Na2MgGeTe4 (I-4)

This crystal was modelled from Li2MgGeTe4 (I-4; itself a constructed crystal) by replacing Li by Na.

Method
We optimised the atoms and lattice with plane-wave PBEsol in our DFT code, keeping the symmetry. For comparison we relaxed it with the hybrid PBEsol0 (VASP) and r2SCAN (our DFT code).

Computing times, on virtual CPUs of a shared AMD EPYC server
Method | k-points | One run
PBEsol (our DFT code) | 6×6×6 | 84 s on 1 CPU
r2SCAN (our DFT code) | 6×6×6 | 79 s on 1 CPU
PBEsol0 (VASP) | 3×3×3 | not given
One run is the wall time to compute the 8-atom cell from scratch, at fixed geometry with those k-points, plus any analysis of its bands, orbitals and charges, which differs between methods. Semilocal runs correct the energies, forces and stresses of PBEsol0 (VASP) for a coarse k-mesh, and a single run's time leaves them out.

The cell's proportions changed by 45% as it relaxed. The PBEsol0 k-mesh misses a band edge, which was reached by a step of 0.35 eV along the PBEsol bands. Spin-orbit coupling is left out of the properties listed below, though the crystal holds Te. PBEsol0 is a global hybrid on PBEsol.

Properties
Property | Method and value
Band gap (eV) | PBEsol gives 0.86, PBEsol0 gives 2.38, r2SCAN gives 1.40
Formation energy (eV/atom) | PBEsol gives −0.531, r2SCAN gives −0.714
Volume per atom (Å³) | PBEsol gives 33.51, PBEsol0 gives 33.59, r2SCAN gives 35.23
Mean static permittivity | r2SCAN gives 9.1
Harmonic-mean electron mass (m_e) | PBEsol gives 0.602, r2SCAN gives 0.729
Harmonic-mean hole mass (m_e) | PBEsol gives 0.47, r2SCAN gives 0.51

In PBEsol the gap is indirect; the valence edge is mainly Te p; the conduction edge is mainly Te p and Ge s. mBEEF in the program VASP has no result, as it relaxes the crystal to another structure. The hybrid HSE06 in our DFT code has no result, as it relaxes the crystal to another structure.

Stability
At 0 K, PBEsol finds it unstable against strain, though r2SCAN finds no imaginary vibration at the zone centre.

Structure
The crystal is tetragonal, I-4 (No. 82), with a = 7.487 Å, c = 9.567 Å. Its sites are Na 2a (0, 0, 0), 2d (1/2, 0, 1/4); Mg 2b (0, 0, 1/2); Ge 2c (0, 1/2, 1/4); Te 8g (0.223, 0.304, 0.111). Na has 4 Te at 3.02 to 3.36 Å; Mg has 4 Te at 2.75 Å; Ge has 4 Te at 2.59 Å.